Relaxed point defects in Nd2CuGa3 (Imm2)

Each is one defect in a periodic cell, named by the atoms that it adds and removes. Nearby atoms may have rearranged, and its site needn't be the most stable one. Unless it was free, the lattice is the bulk crystal's, which may come from another functional.

One Nd vacancy (Cu9Ga27Nd17), relaxed in PBEsol:
53
Lattice="6.3607 6.0957 7.4189 6.3607 -6.0957 7.4189 25.4427 0 14.8378" pbc="T T T"
Ga 2.147 0 2.44
Ga 6.361 0 4.94
Cu 8.491 0 6.09
Nd 6.361 -1.989 7.396
Nd 6.361 1.989 7.396
Ga 8.394 -4.088 8.488
Ga 8.495 0 8.52
Ga 12.721 0 8.521
Ga 8.394 4.088 8.488
Ga 8.495 -2.041 9.852
Ga 12.721 -2.035 9.869
Ga 8.495 2.041 9.852
Ga 12.721 2.035 9.869
Nd 10.573 -4.073 11.04
Nd 10.573 4.073 11.04
Nd 10.633 0 11.072
Nd 14.81 0 11.072
Ga 12.721 -2.196 12.391
Ga 16.975 -1.943 12.355
Ga 16.975 1.943 12.355
Ga 12.721 2.196 12.391
Cu 14.853 -2.137 13.504
Cu 19.082 -1.976 13.524
Cu 19.082 1.976 13.524
Cu 14.853 2.137 13.504
Nd 16.959 -4.047 14.806
Nd 16.912 0 14.819
Nd 21.252 0 14.819
Nd 16.959 4.047 14.806
Ga 19.082 -2.024 15.936
Ga 23.409 -2.008 15.907
Ga 19.082 2.024 15.936
Ga 23.409 2.008 15.907
Ga 23.308 -4.055 17.271
Ga 19.082 0 17.275
Ga 23.296 0 17.278
Ga 23.308 4.055 17.271
Nd 25.443 -2.054 18.512
Nd 21.23 -2.023 18.459
Nd 21.23 2.023 18.459
Nd 25.443 2.054 18.512
Ga 27.55 -4.153 19.774
Ga 23.339 0 19.787
Ga 27.546 0 19.787
Ga 27.55 4.153 19.774
Cu 29.672 -3.958 20.922
Cu 29.673 0 20.927
Cu 29.672 3.958 20.922
Cu 25.443 0 20.951
Nd 27.566 -2.048 22.225
Nd 27.566 2.048 22.225
Ga 29.67 0 23.358
Nd 31.803 0 25.838

One Cu vacancy (Cu8Ga27Nd18), relaxed in PBEsol:
53
Lattice="6.3607 6.0957 7.4189 6.3607 -6.0957 7.4189 25.4427 0 14.8378" pbc="T T T"
Ga 6.361 0 4.963
Cu 8.501 0 6.11
Nd 6.361 -2.03 7.397
Nd 6.361 2.03 7.397
Ga 8.459 -4.066 8.53
Ga 8.481 0 8.525
Ga 12.721 0 8.464
Ga 8.459 4.066 8.53
Ga 8.478 -2.032 9.869
Ga 12.721 -2.018 9.859
Ga 8.478 2.032 9.869
Ga 12.721 2.018 9.859
Nd 10.596 0 11.046
Nd 14.847 0 11.046
Nd 10.605 -4.054 11.052
Nd 10.605 4.054 11.052
Ga 12.721 -2.023 12.375
Ga 16.966 -2.042 12.38
Ga 12.721 2.023 12.375
Ga 16.966 2.042 12.38
Cu 14.843 -2.029 13.528
Cu 19.082 -1.998 13.531
Cu 14.843 2.029 13.528
Cu 19.082 1.998 13.531
Nd 16.955 -4.048 14.825
Nd 12.721 0 14.818
Nd 16.948 0 14.83
Nd 21.216 0 14.83
Nd 16.955 4.048 14.825
Ga 19.082 -2.03 15.948
Ga 23.344 -2.03 15.949
Ga 19.082 2.03 15.948
Ga 23.344 2.03 15.949
Ga 23.325 -4.063 17.288
Ga 19.082 0 17.292
Ga 23.335 0 17.308
Ga 27.551 0 17.308
Ga 23.325 4.063 17.288
Nd 25.443 -2.052 18.472
Nd 21.198 -2.041 18.471
Nd 21.198 2.041 18.471
Nd 25.443 2.052 18.472
Ga 27.558 -4.053 19.799
Ga 23.344 0 19.8
Ga 27.541 0 19.8
Ga 27.558 4.053 19.799
Cu 29.681 -4.066 20.947
Cu 29.663 0 20.948
Cu 29.681 4.066 20.947
Nd 27.57 -2.048 22.244
Nd 27.57 2.048 22.244
Ga 29.683 0 23.363
Nd 31.803 0 25.878

One Ga vacancy (Cu9Ga26Nd18), relaxed in PBEsol:
53
Lattice="6.3607 6.0957 7.4189 6.3607 -6.0957 7.4189 25.4427 0 14.8378" pbc="T T T"
Ga 2.118 -0.001 2.449
Ga 6.361 0.016 4.949
Cu 8.479 0.002 6.105
Nd 6.361 -2.008 7.392
Nd 10.603 -2.009 7.406
Nd 6.361 2.032 7.396
Ga 8.477 -4.064 8.504
Ga 8.485 0.008 8.528
Ga 8.485 4.056 8.528
Ga 12.721 0.134 8.599
Ga 8.479 -2.031 9.868
Ga 12.721 -1.996 9.851
Ga 8.485 2.032 9.878
Nd 10.605 -4.064 11.048
Nd 10.618 0.007 11.057
Nd 14.825 0.007 11.057
Nd 10.618 4.057 11.057
Ga 12.721 -2.048 12.368
Ga 16.964 -2.039 12.373
Ga 12.721 2.032 12.357
Ga 16.96 2.032 12.378
Cu 14.84 -2.034 13.524
Cu 14.836 2.032 13.51
Cu 19.082 2.032 13.527
Cu 19.082 -2.04 13.563
Nd 16.956 -4.064 14.778
Nd 12.721 -0.024 14.81
Nd 16.963 -0.023 14.825
Nd 21.201 -0.023 14.825
Ga 23.319 -2.039 15.947
Ga 19.082 2.032 15.944
Ga 23.326 2.032 15.923
Ga 19.082 -2.166 16.018
Ga 23.319 -4.064 17.297
Ga 19.082 -0.035 17.269
Ga 23.324 -0.001 17.287
Ga 23.324 4.064 17.287
Nd 21.185 -2.038 18.476
Nd 25.443 -2.023 18.494
Nd 21.198 2.032 18.467
Nd 25.443 2.032 18.452
Ga 27.565 -4.064 19.797
Ga 23.325 0.007 19.791
Ga 27.561 0.007 19.791
Ga 27.561 4.057 19.791
Cu 29.689 -4.064 20.929
Cu 29.685 0.002 20.943
Cu 29.685 4.062 20.943
Cu 25.443 0.008 20.982
Nd 27.561 -2.009 22.244
Nd 27.569 2.032 22.197
Ga 29.679 0.008 23.366
Nd 31.803 -0.009 25.913
